Relaxed structures: Pnma Ni2Ge(100) on C2/c LuNbO4(010)

2 cells of Ni2Ge(100) on 2 of LuNbO4(010), with [001] along [100]; the film is strained by −0.9% and −3.9% in the plane and +3.9% along its normal. The learned potential PET-MAD placed the film on the substrate, for up to three pairs of terminations. DFT then relaxed up to 6 Å on each side of the interface, with the rest of the substrate held and the rest of the film rigid, and the same atoms of each slab alone.

The interface (20 Ge, 16 Lu, 16 Nb, 40 Ni and 64 O atoms), relaxed in r2SCAN+rVV10:
156
Lattice="-4.6729 5.1506 0 -5.365 -5.1506 0 0 0 48" pbc="T T F"
O -5.234 -1.094 6.676
O -7.309 1.109 6.673
O -2.29 1.109 6.673
O -4.888 4.057 6.676
Lu -3.941 -2.572 7.672
Nb -6.276 0.005 7.704
Nb -1.257 0.005 7.704
Lu -3.595 2.579 7.672
O -5.396 -3.905 8.548
O -7.494 -1.245 8.542
O -2.475 -1.245 8.542
O -5.05 1.246 8.548
O -4.931 -1.305 9.349
O -7.613 1.306 9.345
O -2.594 1.306 9.345
O -4.585 3.845 9.349
Nb -8.783 0.002 10.124
Nb -3.764 0.002 10.124
Lu -6.446 -2.574 10.36
Lu -6.1 2.576 10.36
O -5.319 -4.286 11.239
O -7.574 -0.865 11.237
O -2.555 -0.865 11.237
O -4.973 0.864 11.239
O -5.149 -1.707 12.081
O -7.399 1.707 12.081
O -2.38 1.707 12.081
O -4.803 3.443 12.081
Lu -6.274 0 12.991
Lu -1.255 0 12.991
Nb -3.937 -2.575 13.188
Nb -3.591 2.575 13.188
O -5.084 -3.866 14.025
O -7.809 -1.284 14.025
O -2.79 -1.284 14.025
O -4.738 1.284 14.025
O -5.3 -1.284 14.706
O -7.248 1.284 14.706
O -2.229 1.284 14.706
O -4.954 3.867 14.706
Nb -6.447 -2.575 15.543
Nb -6.101 2.575 15.543
Lu -8.783 0 15.74
Lu -3.764 0 15.74
O -5.235 -3.443 16.65
O -7.658 -1.707 16.65
O -2.639 -1.707 16.65
O -4.889 1.707 16.65
O -5.062 -0.868 17.436
O -7.485 0.868 17.436
O -2.466 0.868 17.436
O -4.716 4.283 17.436
Lu -3.937 -2.575 18.346
Lu -3.591 2.575 18.346
Nb -6.274 0 18.543
Nb -1.255 0 18.543
O -5.473 -3.86 19.38
O -7.421 -1.291 19.38
O -2.402 -1.291 19.38
O -5.127 1.291 19.38
O -4.911 -1.291 20.061
O -7.636 1.291 20.061
O -2.617 1.291 20.061
O -4.565 3.86 20.061
Nb -8.783 0 20.898
Nb -3.764 0 20.898
Lu -6.447 -2.575 21.095
Lu -6.101 2.575 21.095
O -5.322 -4.283 22.005
O -7.572 -0.868 22.005
O -2.553 -0.868 22.005
O -4.976 0.868 22.005
O -5.153 -1.697 22.799
O -7.39 1.698 22.829
O -2.375 1.706 22.789
O -4.816 3.461 22.809
Lu -6.28 0.002 23.711
Lu -1.251 0.003 23.712
Nb -3.939 -2.562 23.904
Nb -3.594 2.576 23.889
O -5.093 -3.854 24.722
O -7.817 -1.266 24.712
O -2.759 -1.294 24.712
O -4.775 1.3 24.667
O -5.253 -1.272 25.431
O -2.29 1.29 25.409
O -4.946 3.898 25.541
O -7.284 1.316 25.593
Nb -6.461 -2.57 26.221
Lu -3.781 0.026 26.291
Lu -8.803 0.021 26.442
Nb -6.13 2.632 26.402
O -4.801 1.605 27.235
O -7.504 -1.512 27.315
O -2.611 -1.378 27.349
O -5.448 -3.618 27.351
Ni -7.894 -0.942 29.098
Ni -5.244 1.651 29.063
Ni -5.024 -4.181 29.228
Ni -2.314 -1.606 29.274
Ge -7.467 1.284 29.776
Ge -4.746 3.896 29.816
Ge -3.759 0.042 29.88
Ge -6.429 -2.543 29.988
Ni -5.936 -0.334 30.576
Ni -3.265 2.233 30.585
Ni -4.21 -2.262 31.016
Ni -1.54 0.326 31.018
Ni -8.434 -0.365 31.496
Ni -5.781 2.217 31.456
Ni -4.047 0.378 32.212
Ni -6.731 -2.192 32.286
Ge -5.215 -3.917 32.435
Ge -2.538 -1.336 32.43
Ge -6.238 0.015 32.811
Ge -3.57 2.573 32.816
Ni -7.749 1.666 33.104
Ni -5.067 4.237 33.099
Ni -4.719 -1.639 33.697
Ni -2.046 0.923 33.694
Ni -8.029 -0.795 34.158
Ni -5.346 1.779 34.157
Ni -5.024 -4.118 34.789
Ni -2.341 -1.542 34.789
Ge -6.532 -2.423 35.08
Ge -3.85 0.152 35.08
Ge -7.528 1.44 35.414
Ge -4.845 4.015 35.414
Ni -6.019 -0.254 35.704
Ni -3.336 2.321 35.704
Ni -4.355 -2.072 36.308
Ni -1.673 0.503 36.308
Ni -8.418 -0.344 36.765
Ni -5.735 2.232 36.765
Ni -6.757 -2.167 37.367
Ni -4.075 0.408 37.367
Ge -5.244 -3.858 37.716
Ge -2.561 -1.282 37.716
Ge -6.2 -0.034 38.095
Ge -3.517 2.541 38.095
Ni -7.724 1.669 38.352
Ni -5.041 4.245 38.352
Ni -4.702 -1.695 38.857
Ni -2.02 0.88 38.857
Ni -8.085 -0.725 39.365
Ni -5.402 1.85 39.365
Ni -4.998 -4.065 40.011
Ni -2.316 -1.49 40.011
Ni -5.979 -0.267 40.511
Ni -3.296 2.308 40.511
Ge -7.462 1.44 40.778
Ge -4.78 4.015 40.778
Ge -6.504 -2.422 40.936
Ge -3.822 0.153 40.936
Ni -4.3 -2.06 41.286
Ni -1.618 0.515 41.286

The strained slab of Pnma Ni2Ge(100) alone (20 Ge and 40 Ni atoms), relaxed in r2SCAN+rVV10:
60
Lattice="-4.6729 5.1506 0 -5.365 -5.1506 0 0 0 25.6" pbc="T T F"
Ni -8.081 -0.761 6.731
Ge -7.523 1.455 6.746
Ni -5.307 1.9 6.734
Ge -6.521 -2.359 7.242
Ge -3.842 0.208 7.235
Ge -4.924 4.122 7.253
Ni -4.95 -3.997 7.511
Ni -2.438 -1.581 7.496
Ni -6.088 -0.102 7.957
Ni -3.344 2.401 8.048
Ni -1.731 0.563 8.624
Ni -4.516 -1.895 8.701
Ni -8.502 -0.333 9.177
Ni -5.758 2.3 9.177
Ni -4.111 0.483 9.649
Ni -6.822 -2.115 9.668
Ge -5.276 -3.794 9.938
Ge -2.615 -1.242 9.937
Ge -6.323 0.107 10.243
Ge -3.642 2.678 10.332
Ni -7.828 1.783 10.664
Ni -5.157 4.368 10.67
Ni -4.837 -1.506 11.262
Ni -2.143 1.051 11.256
Ni -8.072 -0.712 11.725
Ni -5.411 1.841 11.727
Ni -5.09 -4.032 12.336
Ni -2.407 -1.457 12.336
Ge -6.598 -2.337 12.627
Ge -3.915 0.238 12.627
Ge -7.593 1.526 12.96
Ge -4.911 4.101 12.96
Ni -6.085 -0.168 13.251
Ni -3.402 2.407 13.251
Ni -4.421 -1.987 13.855
Ni -1.738 0.589 13.855
Ni -8.483 -0.258 14.311
Ni -5.801 2.317 14.311
Ni -6.823 -2.082 14.914
Ni -4.14 0.494 14.914
Ge -5.31 -3.772 15.262
Ge -2.627 -1.197 15.262
Ge -6.265 0.051 15.642
Ge -3.583 2.627 15.642
Ni -7.79 1.755 15.899
Ni -5.107 4.33 15.899
Ni -4.768 -1.61 16.404
Ni -2.086 0.966 16.404
Ni -8.15 -0.639 16.912
Ni -5.468 1.936 16.912
Ni -5.064 -3.979 17.558
Ni -2.381 -1.404 17.558
Ni -6.045 -0.182 18.057
Ni -3.362 2.394 18.057
Ge -7.528 1.525 18.324
Ge -4.845 4.1 18.324
Ge -6.57 -2.337 18.483
Ge -3.888 0.239 18.483
Ni -4.366 -1.975 18.833
Ni -1.684 0.6 18.833
